Relaxed point defects in InAsTe3 (R3m)

Each is one defect in a periodic cell, named by the atoms that it adds and removes. Nearby atoms may have rearranged, and its site needn't be the most stable one. Unless it was free, the lattice is the bulk crystal's, which may come from another functional.

One As vacancy (As11In12Te36), relaxed in r2SCAN+rVV10:
59
Lattice="12.5029 0 0 2.0838 8.4216 9.88 -18.7543 -6.0155 9.88" pbc="T T T"
Te -0.032 0.02 0.069
Te 4.219 0.049 0.092
In 2.026 -1.17 1.987
In 6.134 -0.94 2.034
Te 2.06 1.24 3.547
Te 10.356 1.165 3.507
Te 6.236 1.383 3.633
Te 10.484 3.543 6.403
Te 6.408 3.582 6.449
Te -10.403 -3.554 6.546
Te -6.336 -3.551 6.472
Te -2.253 -3.571 6.477
Te -4.189 -0.022 6.508
Te 0.005 0.01 6.5
Te 4.136 0.056 6.539
Te 2.138 3.639 6.51
As -4.139 2.316 7.816
As 10.56 5.961 7.81
As 2.1 6.066 7.853
As 1.98 -1.178 8.028
As -0.025 2.29 8.021
As -8.339 -4.609 8.077
As -2.216 -1.351 8.054
As -6.364 -1.086 8.103
As 4.03 2.342 8.088
As -12.393 -4.772 8.179
Te 6.905 5.655 8.302
Te -10.491 -5.948 9.843
Te -12.499 -2.425 9.808
Te -8.314 -2.426 9.815
Te -6.265 1.182 9.835
Te -4.138 -2.355 9.87
Te -1.969 1.227 9.865
Te 2.125 1.233 9.853
Te 0.031 4.806 9.952
Te 4.216 4.785 10.032
In -4.212 -0.055 11.731
In -10.452 -3.656 11.785
In -6.315 -3.688 11.828
In -14.652 -3.595 11.842
In -8.28 0.094 11.81
In -1.901 3.552 11.76
In 0.078 7.151 11.847
In -0.055 0.057 11.876
In 2.075 3.65 11.889
In -6.496 3.719 11.996
Te -4.225 2.507 13.058
Te -10.381 -1.202 13.25
Te -2.223 6.029 13.172
Te -6.262 -1.255 13.333
Te -14.62 -1.155 13.38
Te 0.009 2.415 13.509
Te 2.084 6.014 13.516
Te 6.237 6.113 13.469
Te -8.407 2.352 13.56
Te -2.311 1.316 16.23
Te -6.208 1.121 16.345
Te -10.236 1.141 16.374
As -2.252 3.578 17.68
